Relaxed structures from a DFT study of an O vacancy holding one H in amorphous In-Ga-Zn oxide (In:Ga:Zn = 10:1:1)

They can include metastable forms and reference structures, such as a clean host or a free molecule. Learned potentials proposed many of the starting structures, and made any amorphous part.

A periodic cell (Ga6HIn60O104Zn6, charge +1), relaxed in HSE06:
177
Lattice="13.4252 0 0 0 13.4252 0 0 0 13.4252" pbc="T T T"
O 5.9 0.322 0.204
In 10.247 3.258 0.219
O 11.474 12.389 0.223
In 0.247 2.686 0.373
O 12.14 4.048 0.436
O 0.755 6.57 0.429
O 1.986 0.299 0.634
In 8.983 6.044 0.738
O 9.872 1.336 0.853
O 3.338 9.399 0.906
In 2.688 7.258 1.002
In 4.01 13.287 1.076
In 6.237 2.265 1.227
O 10.966 6.904 1.186
O 0.987 11.046 1.448
In 7.29 12.685 1.421
O 4.189 2.021 1.508
In 2.98 3.645 1.593
In 12.794 5.571 1.618
O 3.783 5.526 1.689
In 5.805 5.911 1.672
In 12.385 10.632 1.741
O 9.292 4.244 1.785
O 10.462 9.735 1.758
In 5.434 9.83 1.821
O 13.023 1.42 1.944
In 11.201 0.283 1.991
O 0.989 3.906 2.064
O 5.462 11.99 2.252
O 6.248 3.989 2.504
In 0.979 13.199 2.469
O 7.169 1.087 2.604
O 7.832 6.329 2.613
O 5.506 7.765 2.55
O 8.956 12.413 2.602
O 7.352 9.724 2.825
In 2.324 10.115 2.814
O 2.228 7.909 2.906
O 2.87 12.26 2.853
In 11.086 7.944 3.017
O 12.459 12.35 2.967
O 12.72 9.166 3.203
In 9.223 10.493 3.337
In 8.151 4.299 3.446
Ga 7.406 7.97 3.36
O 12.596 6.467 3.481
In 0.234 2.776 3.702
O 4.286 9.876 3.696
O 1.632 1.257 3.814
O 11.848 3.767 3.809
In 8.545 0.643 4.004
O 10.595 0.839 3.979
O 9.349 8.349 4.063
Zn 5.225 4.032 4.184
In 3.923 7.799 4.245
In 4.46 12.041 4.172
O 3.508 3.31 4.406
In 0.586 7.961 4.36
O 4.535 5.822 4.77
O 1.623 9.741 4.765
O 8.79 2.781 4.868
O 4.594 0.608 4.956
Ga 3.026 1.605 4.987
Zn 10.862 2.589 4.952
O 10.229 11.326 4.956
O 0.804 4.295 5.063
O 6.88 7.723 5.123
In 11.676 12.823 5.13
O 6.873 4.579 5.218
In 12.444 5.277 5.258
In 2.651 4.987 5.473
O 2.203 7.066 5.465
O 0.145 12.361 5.52
O 7.866 13.191 5.728
O 5.313 11.458 5.942
O 12.312 1.365 6.023
O 12.819 7.354 6.011
In 8.69 8.01 6.173
O 4.543 8.092 6.345
In 6.034 9.553 6.305
O 8.046 9.909 6.335
Ga 7.775 3.39 6.354
In 5.858 6.226 6.376
In 1.267 10.861 6.382
In 6.001 0.273 6.476
O 2.04 1.819 6.53
O 11.226 4.076 6.495
O 10.251 6.885 6.61
In 9.037 11.655 6.647
O 2.618 12.421 6.612
In 0.784 0.231 7.031
O 6.701 2.163 7.191
In 2.711 7.792 7.429
Ga 11.721 7.782 7.391
O 3.027 4.921 7.498
O 10.873 12.277 7.536
O 8.526 4.519 7.555
In 12.21 2.617 7.678
O 7.082 7.411 7.774
In 3.936 11.362 7.805
O 2.357 9.798 7.932
O 0.235 4.061 8.022
In 10.402 5.298 8.004
O 5.757 4.929 8.145
H 1.25 7.014 8.123
In 2.05 3.108 8.171
O 10.917 9.224 8.249
O 0.294 11.71 8.162
O 5.643 10.112 8.348
O 5.3 12.97 8.257
Zn 11.961 10.912 8.443
O 8.357 12.005 8.596
O 12.038 6.566 8.722
O 0.256 1.41 8.813
O 3.815 2.283 8.813
O 10.775 1.641 8.946
In 5.867 2.859 9.025
In 7.585 5.713 9.051
O 3.986 7.394 9.213
Zn 6.579 11.733 9.154
In 9.892 13.19 9.192
In 4.029 5.303 9.346
In 0.408 5.654 9.302
In 5.991 8.424 9.525
O 10.823 4.131 9.648
O 9.426 6.577 9.669
O 3.174 11.977 9.695
In 4.013 0.435 9.785
In 1.349 11.058 9.859
O 7.611 3.773 10.106
In 9.893 8.617 10.057
O 2.221 4.537 10.183
O 12.775 10.215 10.246
O 5.818 1.267 10.347
In 9.435 2.767 10.312
In 12.372 1.413 10.491
O 6.431 6.546 10.617
O 7.829 9.047 10.578
O 1.182 7.176 10.662
O 8.757 0.783 10.758
O 4.84 4.011 10.84
O 11.32 12.948 10.778
In 11.037 5.608 11.114
In 3.147 8.079 11.05
O 6.415 11.808 11.095
O 13.028 5.055 11.185
O 4.834 9.284 11.15
O 2.917 1.169 11.378
Zn 3.145 3.083 11.368
In 13.264 8.502 11.425
O 11.3 7.691 11.472
O 1.788 9.61 11.46
O 10.072 10.187 11.686
In 6.939 0.539 11.832
O 10.823 2.187 11.821
O 0.864 12.104 11.795
In 6.6 4.373 11.869
In 12.12 11.371 11.922
Zn 7.402 7.45 11.971
In 8.038 10.632 12.04
O 0.139 1.47 12.138
In 1.421 5.477 12.139
Ga 5.137 10.838 12.082
Ga 1.58 0.334 12.261
O 9.581 4.885 12.434
In 10.083 0.225 12.504
O 3.223 6.655 12.509
O 7.175 2.643 12.858
O 3.821 11.849 12.856
O 2.096 3.626 13.019
O 8.336 12.536 12.956
O 12.556 9.627 13.135
In 2.082 10.78 13.14
O 6.861 5.808 13.333
O 8.672 7.93 13.255
In 10.598 8.693 13.291
O 6.391 10.316 13.396
